Relaxed point defects in TaON (P21/c)

Each is one defect in a periodic cell, named by the atoms that it adds and removes. Nearby atoms may have rearranged, and its site needn't be the most stable one. Unless it was free, the lattice is the bulk crystal's, which may come from another functional.

N in place of one Ta atom (N33O32Ta31, charge +1, atomic moments summing to 0.7 μB), loosely relaxed in r2SCAN:
96
Lattice="-1.7339 0 10.2265 9.0755 0 5.1112 -0.8669 10.0697 5.1132" pbc="T T T"
O -0.007 1.781 1.85
N 2.316 1.065 2.649
Ta 0.746 2.27 3.633
O -0.432 0.841 4.343
O -0.428 5.955 4.342
O 4.542 0.888 4.383
N 1.341 3.764 5.011
N 1.869 1.3 5.233
N 6.85 1.267 5.231
N 1.91 6.367 5.204
O 3.664 4.17 5.902
Ta 0.394 0.242 6.21
Ta 5.425 5.197 6.205
Ta 0.395 5.302 6.209
Ta 5.383 0.242 6.259
Ta 7.433 2.673 6.602
Ta 2.38 2.778 6.586
Ta 2.542 7.701 6.563
O -0.821 1.691 6.821
O 4.137 6.68 6.828
O 4.103 1.664 6.893
O -0.905 6.654 6.944
N 1.094 9.944 7.159
N 5.907 3.803 7.583
N 0.944 3.918 7.575
N 6.418 1.226 7.798
N 1.434 1.256 7.813
N 6.408 6.273 7.776
N 1.386 6.47 7.775
O 3.157 8.427 8.446
O 3.217 3.397 8.461
O 8.182 3.419 8.553
Ta -0.137 2.21 8.789
Ta 4.948 2.316 8.766
Ta -0.189 7.218 8.826
Ta 4.935 7.344 8.801
Ta 1.952 4.809 9.143
Ta 6.919 4.836 9.137
O -1.372 0.92 9.278
Ta 2.049 9.862 9.261
O 3.699 0.867 9.415
O 3.643 5.916 9.416
O -1.329 5.853 9.5
N 0.526 8.736 9.997
N 0.517 3.617 10.131
N 5.446 3.759 10.129
N 5.337 8.785 10.13
N 5.988 1.296 10.329
N 5.953 6.33 10.326
N 0.941 1.06 10.41
N 0.948 6.246 10.352
O 7.698 9.053 10.926
O 2.773 4.135 10.996
O 7.75 4.211 11.032
O 2.757 9.218 11.083
Ta 4.534 0.221 11.348
Ta 4.489 5.245 11.332
Ta -0.486 5.182 11.385
Ta 6.487 7.817 11.648
Ta 1.522 2.684 11.685
Ta 6.499 2.756 11.667
Ta 1.515 7.714 11.664
O 3.235 1.61 11.996
O -1.711 6.661 12.037
O 3.217 6.664 11.98
N 0.092 3.737 12.698
N 4.995 3.783 12.669
N 0.079 8.83 12.661
N 5.013 8.839 12.708
N 5.549 1.229 12.883
N 0.553 6.231 12.905
N 5.512 6.227 12.896
O 7.331 3.424 13.542
O 2.337 3.322 13.552
O 2.36 8.368 13.562
O 7.339 8.429 13.562
Ta 4.094 2.277 13.878
Ta 4.083 7.299 13.892
Ta -0.925 7.351 13.87
Ta 1.105 4.78 14.247
Ta 6.027 4.776 14.235
Ta 1.198 9.841 14.179
Ta 6.056 9.834 14.249
O 2.83 5.861 14.536
N 4.594 3.722 15.231
N 4.595 8.766 15.256
N -0.349 8.854 15.369
N 5.134 6.312 15.453
O 6.876 4.182 16.149
O 1.964 9.195 16.106
O 6.919 9.176 16.119
N -0.559 10.036 16.064
Ta 5.632 7.771 16.807
N 4.166 8.838 17.826
O 6.499 8.44 18.64
Ta 5.233 9.827 19.415

N in place of one Ta atom (N33O32Ta31, charge +3, atomic moments summing to 0.8 μB), loosely relaxed in r2SCAN:
96
Lattice="-1.7339 0 10.2265 9.0755 0 5.1112 -0.8669 10.0697 5.1132" pbc="T T T"
O 0.027 1.79 1.87
N 2.355 1.016 2.625
Ta 0.71 2.304 3.656
O -0.429 0.83 4.342
O -0.438 5.945 4.331
O 4.535 0.908 4.404
N 1.343 3.785 5.014
N 1.855 1.31 5.229
N 6.875 1.273 5.236
N 1.894 6.404 5.175
O 3.661 4.172 5.901
Ta 0.372 0.238 6.211
Ta 5.433 5.189 6.204
Ta 0.382 5.298 6.205
Ta 5.404 0.252 6.269
Ta 7.445 2.672 6.609
Ta 2.384 2.783 6.588
Ta 2.557 7.654 6.564
O -0.829 1.702 6.801
O 4.132 6.664 6.84
O 4.105 1.66 6.903
O -0.894 6.674 6.932
N 1.141 9.975 7.137
N 5.921 3.801 7.586
N 0.936 3.914 7.571
N 1.423 1.25 7.807
N 6.433 1.229 7.802
N 6.395 6.28 7.778
N 1.388 6.454 7.766
O 3.118 8.451 8.444
O 3.216 3.399 8.458
O 8.172 3.407 8.586
Ta -0.148 2.237 8.751
Ta 4.954 2.326 8.762
Ta -0.199 7.204 8.82
Ta 4.925 7.354 8.808
Ta 1.957 4.812 9.135
Ta 6.902 4.852 9.144
O -1.345 0.919 9.271
O 3.682 0.872 9.413
O 3.638 5.925 9.418
Ta 2.049 9.841 9.38
O -1.329 5.839 9.492
N 0.517 8.722 10.009
N 0.516 3.601 10.127
N 5.437 3.766 10.129
N 5.341 8.799 10.132
N 5.969 1.291 10.33
N 0.944 6.232 10.343
N 5.952 6.345 10.325
N 0.955 1.071 10.419
O 7.706 9.087 10.937
O 2.777 4.141 10.994
O 7.738 4.227 11.041
O 2.759 9.217 11.119
Ta 4.524 0.206 11.345
Ta 4.494 5.256 11.332
Ta -0.49 5.16 11.371
Ta 6.495 7.828 11.649
Ta 1.554 2.727 11.688
Ta 6.487 2.761 11.661
Ta 1.499 7.674 11.675
O 3.212 1.582 12.006
O -1.72 6.65 12.03
O 3.212 6.659 11.985
N 0.099 3.715 12.705
N 4.983 3.785 12.67
N 0.073 8.817 12.661
N 5.015 8.84 12.711
N 5.55 1.232 12.889
N 0.542 6.209 12.89
N 5.523 6.23 12.893
O 2.347 3.331 13.55
O 7.325 3.424 13.529
O 2.354 8.351 13.56
O 7.345 8.429 13.566
Ta -0.951 7.322 13.832
Ta 4.096 2.277 13.887
Ta 4.092 7.291 13.891
Ta 1.234 9.83 14.127
Ta 1.116 4.775 14.247
Ta 6.022 4.775 14.232
Ta 6.054 9.831 14.255
O 2.828 5.863 14.541
N 4.597 3.714 15.24
N 4.584 8.76 15.256
N -0.364 8.906 15.37
N 5.135 6.303 15.451
O 1.94 9.175 16.077
O 6.909 9.175 16.124
N -0.451 10.052 16.05
O 6.88 4.174 16.15
Ta 5.619 7.767 16.804
N 4.148 8.839 17.822
O 6.495 8.437 18.642
Ta 5.24 9.834 19.415

N in place of one Ta atom (N33O32Ta31, charge -1, atomic moments summing to 0.8 μB), loosely relaxed in r2SCAN:
96
Lattice="-1.7339 0 10.2265 9.0755 0 5.1112 -0.8669 10.0697 5.1132" pbc="T T T"
O -0.02 1.818 1.827
N 2.358 1.224 2.633
Ta 0.741 2.27 3.619
O -0.444 0.852 4.313
O 4.523 0.896 4.337
O -0.441 5.907 4.313
N 1.318 3.707 4.999
N 1.866 1.268 5.206
N 6.847 1.276 5.227
N 1.855 6.245 5.236
O 3.645 4.126 5.898
Ta 0.393 0.225 6.213
Ta 5.365 0.228 6.21
Ta 5.38 5.243 6.215
Ta 0.369 5.252 6.213
Ta 2.412 7.771 6.529
Ta 2.363 2.737 6.567
Ta 7.405 2.705 6.587
O -0.858 1.691 6.792
O 4.064 1.607 6.906
O -0.875 6.658 6.887
O 4.124 6.657 6.879
N 0.903 3.816 7.549
N 5.871 3.808 7.571
N 1.032 8.793 7.593
N 6.391 1.235 7.777
N 1.44 6.259 7.767
N 6.437 6.27 7.751
N 1.368 1.235 7.869
O 3.209 3.4 8.441
O 3.268 8.435 8.44
O 8.161 3.414 8.526
Ta -0.161 2.274 8.736
Ta -0.056 7.321 8.74
Ta 4.912 2.289 8.766
Ta 4.944 7.338 8.762
Ta 1.952 4.805 9.095
Ta 6.905 4.83 9.116
Ta 1.979 9.79 9.155
O -1.319 0.938 9.297
O -1.284 5.877 9.42
O 3.671 5.912 9.424
O 3.623 0.906 9.48
N 0.534 3.604 10.126
N 5.42 3.748 10.114
N 0.471 8.752 10.106
N 5.387 8.792 10.103
N 5.965 1.285 10.313
N 0.987 6.283 10.313
N 5.985 6.339 10.313
N 0.996 1.096 10.696
O 7.729 9.1 10.924
O 2.813 4.208 11.002
O 7.716 4.183 11.005
O 2.78 9.165 10.995
Ta 4.515 0.227 11.342
Ta -0.495 5.254 11.323
Ta 4.529 5.29 11.325
Ta 6.47 2.75 11.647
Ta 6.531 7.839 11.63
N 0.35 0.626 11.67
Ta 1.622 2.872 11.739
Ta 1.516 7.744 11.66
O 3.236 1.651 12.02
O -1.711 6.682 11.955
O 3.238 6.668 11.992
N 0.072 8.834 12.622
N 0.082 3.818 12.684
N 5.004 3.813 12.665
N 5.019 8.848 12.671
N 5.548 1.239 12.886
N 0.577 6.26 12.885
N 5.534 6.264 12.89
O 7.325 3.439 13.502
O 2.381 8.426 13.525
O 2.379 3.424 13.575
O 7.324 8.425 13.551
Ta 4.095 2.278 13.9
Ta -0.901 7.312 13.884
Ta 4.074 7.312 13.877
Ta 6.046 4.822 14.225
Ta 1.103 9.752 14.228
Ta 6.054 9.835 14.214
Ta 1.061 4.815 14.271
O 2.796 5.912 14.563
N 4.603 3.743 15.226
N -0.221 8.646 15.15
N 4.585 8.78 15.228
N 5.114 6.326 15.435
O 6.886 4.204 16.115
O 1.968 9.187 16.119
O 6.896 9.203 16.103
Ta 5.639 7.783 16.781
N 4.195 8.849 17.801
O 6.5 8.423 18.635
Ta 5.271 9.824 19.4

N in place of one Ta atom (N33O32Ta31, charge -3, atomic moments summing to 0.8 μB), loosely relaxed in r2SCAN:
96
Lattice="-1.7339 0 10.2265 9.0755 0 5.1112 -0.8669 10.0697 5.1132" pbc="T T T"
O -0.056 1.812 1.829
N 2.365 1.192 2.519
Ta 0.781 2.254 3.568
O -0.447 0.856 4.317
O 4.528 0.88 4.308
O -0.438 5.906 4.332
N 1.321 3.706 4.995
N 1.875 1.271 5.155
N 6.835 1.277 5.231
N 1.863 6.254 5.242
O 3.645 4.131 5.895
Ta 0.4 0.224 6.209
Ta 5.359 0.218 6.198
Ta 0.383 5.236 6.225
Ta 5.371 5.253 6.218
Ta 2.359 2.723 6.546
Ta 7.386 2.717 6.594
Ta 2.376 7.802 6.572
O -0.85 1.679 6.832
O 4.078 1.617 6.881
O -0.872 6.642 6.905
O 4.122 6.663 6.876
N 0.9 3.774 7.557
N 5.862 3.815 7.577
N 1.008 8.709 7.698
N 1.421 1.228 7.811
N 6.384 1.23 7.78
N 1.455 6.201 7.755
N 6.438 6.265 7.763
O 3.212 3.39 8.442
O 3.312 8.456 8.416
O 8.159 3.417 8.527
Ta -0.013 7.356 8.747
Ta -0.098 2.233 8.8
Ta 4.92 2.288 8.772
Ta 4.945 7.336 8.762
Ta 1.948 4.798 9.094
Ta 6.913 4.822 9.129
Ta 1.933 9.779 9.095
O -1.337 0.918 9.289
O -1.294 5.878 9.441
O 3.682 5.908 9.427
O 3.673 0.883 9.45
N 0.488 3.714 10.127
N 5.433 3.74 10.126
N 5.389 8.778 10.112
N 0.429 8.783 10.161
N 5.979 1.288 10.329
N 1.014 6.324 10.314
N 5.985 6.331 10.329
N 1.047 1.229 10.476
O 7.716 9.097 10.949
O 2.802 4.195 11.006
O 7.722 4.172 11.025
O 2.775 9.168 10.98
Ta 4.512 0.228 11.348
Ta -0.481 5.265 11.315
Ta 4.521 5.278 11.332
N 0.29 0.661 11.471
Ta 6.533 7.827 11.649
Ta 6.489 2.739 11.679
Ta 1.574 2.824 11.689
Ta 1.512 7.773 11.677
O 3.27 1.673 11.991
O -1.711 6.695 11.969
O 3.241 6.672 11.99
N 0.056 3.823 12.681
N 5.016 3.809 12.671
N 0.053 8.845 12.658
N 5.019 8.848 12.674
N 5.543 1.231 12.898
N 0.585 6.265 12.887
N 5.526 6.255 12.903
O 2.38 8.423 13.539
O 2.361 3.409 13.564
O 7.325 3.408 13.557
O 7.31 8.411 13.581
Ta 4.076 2.276 13.893
Ta -0.888 7.322 13.904
Ta 4.07 7.316 13.881
Ta 6.065 4.812 14.237
Ta 6.06 9.838 14.223
Ta 1.06 4.81 14.261
Ta 1.09 9.793 14.255
O 2.799 5.905 14.558
N 4.594 3.744 15.226
N -0.232 8.663 15.175
N 4.592 8.779 15.231
N 5.105 6.328 15.446
O 6.868 4.216 16.145
O 1.967 9.196 16.136
O 6.882 9.217 16.131
Ta 5.645 7.78 16.789
N 4.208 8.848 17.804
O 6.491 8.408 18.663
Ta 5.273 9.826 19.41

Ta in place of one O atom (N32O31Ta33, charge +1), loosely relaxed in r2SCAN:
96
Lattice="-1.7339 0 10.2265 9.0755 0 5.1112 -0.8669 10.0697 5.1132" pbc="T T T"
N 2.009 1.263 2.524
Ta 0.709 2.326 3.744
O -0.463 0.87 4.332
O 4.525 0.888 4.304
O -0.423 5.917 4.323
N 1.365 3.767 5.013
N 1.901 1.299 5.185
N 6.83 1.279 5.245
N 1.9 6.299 5.211
O 3.674 4.173 5.883
Ta 0.425 9.968 6.128
Ta 0.423 0.203 6.198
Ta 5.353 0.212 6.217
Ta 0.407 5.265 6.214
Ta 5.391 5.262 6.22
Ta 2.438 2.746 6.539
Ta 7.255 2.71 6.637
Ta 2.468 7.727 6.582
O -0.86 1.613 6.874
O 4.131 1.653 6.884
O -0.856 6.688 6.894
O 4.135 6.671 6.894
N 0.963 3.81 7.531
N 5.819 3.85 7.619
N 0.98 8.753 7.589
N 1.504 1.207 7.715
N 6.409 1.227 7.794
N 1.459 6.24 7.77
N 6.437 6.292 7.779
O 3.228 3.389 8.459
O 8.122 3.395 8.509
O 3.241 8.447 8.461
Ta 0.03 2.31 8.631
Ta 4.925 2.307 8.8
Ta -0.02 7.325 8.771
Ta 4.938 7.346 8.786
Ta 1.981 4.812 9.12
Ta 6.909 4.836 9.14
Ta 1.921 9.905 9.08
O 3.698 5.922 9.431
O 3.67 0.89 9.456
O -1.374 1.001 9.539
O -1.288 5.92 9.465
N 0.501 3.793 10.11
N 0.488 8.813 10.099
N 5.454 8.786 10.135
N 5.449 3.747 10.155
N 0.922 1.323 10.311
N 5.983 1.288 10.344
N 5.99 6.335 10.341
N 1.053 6.377 10.316
O 2.843 4.213 10.979
O 7.763 4.166 11.021
O 2.779 9.229 10.98
O 7.721 9.199 11.044
Ta -0.785 2.482 11.193
Ta 4.523 0.211 11.344
Ta 4.522 5.277 11.336
Ta -0.413 5.358 11.325
Ta 1.702 2.795 11.72
Ta 6.501 2.753 11.689
Ta 1.56 7.82 11.676
Ta 6.477 7.757 11.713
O 3.26 1.588 12.031
O -1.722 6.685 12.012
O 3.257 6.7 11.998
N 0.037 3.838 12.658
N 5.018 3.811 12.699
N 0.056 8.845 12.672
N 5.011 8.842 12.691
N 5.561 1.24 12.908
N 0.612 6.292 12.883
N 5.553 6.266 12.901
O 7.355 3.434 13.545
O 2.377 3.39 13.585
O 7.331 8.431 13.573
O 2.371 8.459 13.56
Ta 4.09 2.287 13.918
Ta -0.885 7.301 13.869
Ta 4.059 7.326 13.897
Ta 1.093 4.808 14.234
Ta 6.066 4.812 14.236
Ta 1.112 9.881 14.236
Ta 6.054 9.827 14.254
O 2.812 5.917 14.555
N -0.294 8.708 15.207
N 4.594 3.756 15.258
N 4.582 8.771 15.251
N 5.138 6.324 15.448
O 1.936 9.199 16.13
O 6.901 9.182 16.123
O 6.91 4.118 16.159
Ta 5.638 7.782 16.806
N 4.169 8.849 17.806
O 6.495 8.483 18.703
Ta 5.194 9.859 19.359

Ta in place of one O atom (N32O31Ta33, charge +3), loosely relaxed in r2SCAN:
96
Lattice="-1.7339 0 10.2265 9.0755 0 5.1112 -0.8669 10.0697 5.1132" pbc="T T T"
N 1.831 1.231 2.455
Ta 0.709 2.363 3.77
O -0.471 0.903 4.348
O 4.507 0.89 4.292
O -0.427 5.914 4.332
N 1.378 3.774 5.028
N 1.912 1.305 5.168
N 6.807 1.303 5.25
N 1.885 6.295 5.214
O 3.681 4.181 5.88
Ta 0.5 9.867 6.045
Ta 0.432 0.199 6.185
Ta 5.353 0.215 6.226
Ta 0.401 5.263 6.222
Ta 5.391 5.284 6.209
Ta 2.462 2.75 6.54
Ta 7.201 2.773 6.624
Ta 2.498 7.694 6.582
O -0.873 1.576 6.93
O 4.144 1.663 6.881
O -0.854 6.685 6.898
O 4.141 6.672 6.906
N 0.966 3.802 7.549
N 5.802 3.862 7.611
N 0.995 8.75 7.563
N 1.518 1.209 7.703
N 6.425 1.242 7.795
N 1.46 6.237 7.775
N 6.439 6.295 7.782
O 3.223 3.383 8.465
O 8.117 3.391 8.479
O 3.237 8.437 8.475
Ta 0.057 2.31 8.601
Ta 4.931 2.309 8.808
Ta -0.031 7.318 8.77
Ta 4.945 7.347 8.797
Ta 1.985 4.819 9.13
Ta 6.906 4.847 9.149
Ta 1.928 9.882 9.087
O 3.68 0.89 9.449
O 3.696 5.919 9.433
O -1.291 5.921 9.472
O -1.422 1.036 9.683
N 0.46 3.795 10.126
N 0.499 8.809 10.084
N 5.467 8.794 10.147
N 5.457 3.752 10.155
N 0.923 1.319 10.293
N 5.995 6.338 10.346
N 1.046 6.372 10.32
N 5.979 1.291 10.354
O 7.777 4.142 11.021
O 2.834 4.202 10.972
O 2.779 9.234 10.97
O 7.759 9.205 11.046
Ta -0.813 2.458 11.178
Ta 4.522 5.278 11.335
Ta -0.415 5.371 11.329
Ta 4.518 0.209 11.352
Ta 6.495 2.749 11.698
Ta 1.692 2.804 11.703
Ta 1.57 7.814 11.67
Ta 6.482 7.76 11.724
O 3.244 1.598 12.027
O -1.73 6.681 12.017
O 3.261 6.695 11.999
N 0.021 3.826 12.657
N 5.016 3.813 12.698
N 0.072 8.844 12.658
N 5.02 8.85 12.696
N 5.552 1.24 12.92
N 0.613 6.286 12.882
N 5.563 6.267 12.897
O 2.392 8.46 13.547
O 2.348 3.376 13.572
O 7.356 3.414 13.567
O 7.344 8.442 13.567
Ta -0.895 7.278 13.847
Ta 4.076 2.286 13.912
Ta 4.076 7.33 13.898
Ta 1.101 4.814 14.238
Ta 6.071 4.818 14.228
Ta 1.165 9.872 14.2
Ta 6.058 9.839 14.262
O 2.808 5.93 14.558
N 4.579 3.774 15.248
N -0.231 8.678 15.169
N 4.583 8.778 15.257
N 5.147 6.33 15.447
O 1.931 9.208 16.133
O 6.914 9.179 16.116
O 6.916 4.096 16.179
Ta 5.638 7.796 16.808
N 4.165 8.848 17.814
O 6.509 8.509 18.711
Ta 5.174 9.859 19.372

Ta in place of one O atom (N32O31Ta33, charge +5, atomic moments summing to 1.5 μB), loosely relaxed in r2SCAN:
96
Lattice="-1.7339 0 10.2265 9.0755 0 5.1112 -0.8669 10.0697 5.1132" pbc="T T T"
N 1.743 1.276 2.403
Ta 0.718 2.358 3.802
O 4.5 0.887 4.297
O -0.426 5.908 4.331
O -0.467 0.905 4.361
N 1.389 3.775 5.022
N 1.915 1.303 5.158
N 1.882 6.304 5.215
N 6.792 1.308 5.265
O 3.687 4.187 5.878
Ta 0.488 9.854 6.062
Ta 0.437 0.172 6.18
Ta 5.353 0.208 6.233
Ta 0.394 5.278 6.209
Ta 5.389 5.298 6.2
Ta 2.488 2.752 6.531
Ta 2.509 7.701 6.585
Ta 7.144 2.784 6.65
O -0.885 1.545 6.946
O 4.144 1.661 6.883
O -0.852 6.689 6.895
O 4.149 6.684 6.902
N 0.975 3.807 7.54
N 5.79 3.861 7.61
N 1.017 8.779 7.58
N 1.533 1.19 7.686
N 6.419 1.245 7.803
N 1.454 6.247 7.771
N 6.444 6.282 7.78
O 8.136 3.373 8.439
Ta 0.1 2.316 8.507
O 3.212 3.378 8.472
O 3.247 8.421 8.485
Ta 4.922 2.299 8.825
Ta -0.041 7.314 8.771
Ta 4.956 7.342 8.796
Ta 1.997 4.844 9.114
Ta 1.956 9.846 9.126
Ta 6.91 4.847 9.154
O 3.695 5.906 9.432
O 3.674 0.893 9.463
O -1.297 5.925 9.478
O -1.456 1.109 9.774
N 0.438 3.784 10.114
N 0.508 8.791 10.098
N 5.466 8.794 10.15
N 5.455 3.752 10.154
N 0.913 1.339 10.276
N 6.002 6.333 10.342
N 1.043 6.36 10.323
N 5.978 1.286 10.362
O 7.793 4.12 10.998
O 2.818 4.198 10.983
O 2.783 9.224 10.969
O 7.767 9.195 11.031
Ta -0.799 2.504 11.127
Ta 4.534 5.284 11.337
Ta -0.422 5.414 11.334
Ta 4.531 0.194 11.357
Ta 1.739 2.802 11.702
Ta 6.486 2.75 11.699
Ta 1.575 7.802 11.682
Ta 6.481 7.76 11.725
O 3.221 1.586 12.037
O -1.74 6.679 12.024
O 3.263 6.688 11.999
N 0.015 3.827 12.635
N 5.003 3.806 12.696
N 0.072 8.833 12.667
N 5.027 8.849 12.703
N 5.543 1.242 12.928
N 0.61 6.287 12.888
N 5.569 6.265 12.89
O 7.37 3.421 13.543
O 2.398 8.458 13.548
O 2.326 3.359 13.57
O 7.355 8.449 13.559
Ta 4.076 2.284 13.932
Ta -0.9 7.292 13.855
Ta 4.086 7.33 13.898
Ta 1.104 4.834 14.242
Ta 6.066 4.813 14.215
Ta 1.178 9.856 14.203
Ta 6.061 9.837 14.268
O 2.806 5.931 14.554
N 4.57 3.781 15.248
N -0.232 8.69 15.18
N 4.584 8.779 15.263
N 5.15 6.331 15.442
O 6.923 4.052 16.146
O 1.931 9.217 16.136
O 6.921 9.165 16.11
Ta 5.636 7.798 16.811
N 4.167 8.844 17.824
O 6.513 8.526 18.715
Ta 5.164 9.861 19.38

Ta in place of one O atom (N32O31Ta33, charge +7), loosely relaxed in r2SCAN:
96
Lattice="-1.7339 0 10.2265 9.0755 0 5.1112 -0.8669 10.0697 5.1132" pbc="T T T"
N 0.134 1.536 1.876
Ta 0.652 2.349 3.722
O 4.581 0.87 4.349
O -0.429 5.912 4.348
O -0.453 0.873 4.407
N 1.388 3.792 4.927
N 1.959 1.296 4.996
N 1.921 6.338 5.219
N 6.912 1.313 5.266
O 3.71 4.183 5.878
Ta 0.472 0.106 6.128
Ta 0.402 5.329 6.174
Ta 5.409 5.288 6.238
Ta 0.365 9.966 6.161
Ta 5.437 0.204 6.26
Ta 2.555 2.745 6.415
Ta 2.492 7.758 6.613
O -0.799 1.656 6.848
O 4.169 1.653 6.85
Ta 7.165 2.707 6.753
O -0.823 6.744 6.913
O 4.14 6.688 6.89
N 1.053 3.844 7.425
N 1.62 1.125 7.64
N 5.801 3.855 7.661
N 1.102 9.098 7.692
N 6.385 1.233 7.848
N 1.424 6.338 7.779
N 6.462 6.276 7.793
Ta 0.287 2.312 8.298
O 3.202 3.371 8.438
O 8.123 3.397 8.545
O 3.299 8.373 8.496
Ta 4.887 2.312 8.841
Ta -0.072 7.318 8.809
Ta 4.995 7.341 8.801
Ta 2.045 4.896 9.067
Ta 6.886 4.867 9.205
Ta 2.135 9.745 9.321
O -1.279 0.963 9.439
O 3.722 5.912 9.441
O 3.626 0.912 9.5
O -1.283 5.925 9.498
N 0.529 3.781 9.996
N 5.442 3.741 10.196
N 0.557 8.734 10.18
N 5.478 8.796 10.159
N 1.044 6.325 10.342
N 5.977 1.295 10.373
N 6.003 6.335 10.372
N 0.846 1.373 10.515
Ta -1.018 2.598 10.582
O 7.775 9.124 10.937
O 2.844 4.227 10.954
O 7.767 4.181 11.098
O 2.856 9.147 11.076
Ta 4.532 0.214 11.366
Ta 4.553 5.288 11.368
Ta -0.403 5.364 11.35
Ta 1.781 2.846 11.635
Ta 6.488 2.736 11.708
Ta 1.569 7.73 11.749
Ta 6.491 7.765 11.729
O -1.692 6.671 12.015
O 3.263 6.66 12.047
O 3.205 1.581 12.08
N 0.073 3.556 12.5
N 5.04 3.819 12.738
N 0.077 8.805 12.72
N 5.045 8.844 12.733
N 5.556 1.249 12.914
N 0.598 6.193 12.899
N 5.586 6.277 12.918
O 2.363 3.369 13.559
O 2.381 8.421 13.614
O 7.382 8.475 13.569
O 7.35 3.321 13.8
Ta 4.12 2.312 13.948
Ta -0.899 7.307 13.884
Ta 4.101 7.327 13.931
Ta 1.153 4.819 14.248
Ta 6.038 4.852 14.267
Ta 1.171 9.774 14.277
Ta 6.066 9.834 14.297
O 2.833 5.915 14.584
N 4.591 3.758 15.313
N -0.33 8.73 15.256
N 4.604 8.779 15.287
N 5.158 6.326 15.464
O 1.943 9.202 16.136
O 6.947 9.175 16.143
O 6.909 4.124 16.218
Ta 5.66 7.783 16.829
N 4.176 8.845 17.822
O 6.502 8.456 18.688
Ta 5.199 9.838 19.335

Ta in place of one O atom (N32O31Ta33, charge +2, atomic moments summing to 0.7 μB), loosely relaxed in r2SCAN:
96
Lattice="-1.7339 0 10.2265 9.0755 0 5.1112 -0.8669 10.0697 5.1132" pbc="T T T"
N 1.958 1.255 2.506
Ta 0.726 2.346 3.763
O -0.458 0.883 4.326
O 4.518 0.889 4.3
O -0.424 5.913 4.328
N 1.375 3.771 5.023
N 1.907 1.302 5.183
N 6.82 1.295 5.243
N 1.892 6.299 5.214
O 3.676 4.178 5.883
Ta 0.459 9.931 6.1
Ta 0.428 0.2 6.192
Ta 5.355 0.212 6.22
Ta 0.405 5.265 6.221
Ta 5.386 5.278 6.215
Ta 2.451 2.748 6.545
Ta 7.215 2.751 6.623
Ta 2.478 7.715 6.584
O -0.86 1.604 6.889
O 4.138 1.658 6.884
O -0.854 6.688 6.895
O 4.135 6.673 6.901
N 0.962 3.804 7.542
N 5.81 3.856 7.613
N 0.986 8.75 7.581
N 1.509 1.206 7.712
N 6.417 1.236 7.792
N 1.46 6.236 7.775
N 6.437 6.291 7.781
O 3.226 3.385 8.464
O 8.125 3.387 8.485
O 3.239 8.443 8.469
Ta 0.041 2.305 8.618
Ta 4.928 2.304 8.805
Ta -0.024 7.32 8.772
Ta 4.942 7.346 8.793
Ta 1.982 4.811 9.129
Ta 6.911 4.84 9.144
Ta 1.927 9.895 9.083
O 3.696 5.92 9.433
O 3.674 0.888 9.453
O -1.29 5.916 9.469
O -1.39 1.012 9.573
N 0.481 3.788 10.122
N 0.495 8.811 10.093
N 5.463 8.791 10.14
N 5.455 3.75 10.153
N 0.924 1.32 10.303
N 5.983 1.289 10.347
N 5.993 6.336 10.343
N 1.047 6.372 10.321
O 2.837 4.207 10.98
O 7.772 4.155 11.019
O 2.78 9.231 10.979
O 7.736 9.217 11.051
Ta -0.808 2.46 11.181
Ta 4.521 0.21 11.346
Ta 4.52 5.277 11.335
Ta -0.418 5.36 11.329
Ta 1.687 2.793 11.713
Ta 6.499 2.751 11.691
Ta 1.565 7.816 11.673
Ta 6.481 7.76 11.717
O 3.251 1.592 12.028
O -1.727 6.683 12.015
O 3.259 6.699 11.999
N 0.02 3.83 12.657
N 5.018 3.812 12.697
N 0.063 8.843 12.667
N 5.017 8.847 12.693
N 5.555 1.24 12.909
N 0.61 6.288 12.882
N 5.558 6.267 12.898
O 2.363 3.388 13.579
O 7.355 3.424 13.557
O 7.336 8.432 13.572
O 2.379 8.458 13.556
Ta 4.081 2.287 13.91
Ta -0.89 7.292 13.862
Ta 4.068 7.329 13.897
Ta 1.098 4.813 14.235
Ta 6.067 4.816 14.23
Ta 1.134 9.873 14.222
Ta 6.059 9.835 14.255
O 2.808 5.926 14.557
N -0.273 8.698 15.194
N 4.579 3.767 15.25
N 4.585 8.775 15.252
N 5.14 6.326 15.448
O 1.934 9.201 16.131
O 6.908 9.183 16.12
O 6.905 4.103 16.172
Ta 5.638 7.789 16.807
N 4.167 8.847 17.809
O 6.499 8.49 18.707
Ta 5.187 9.862 19.36
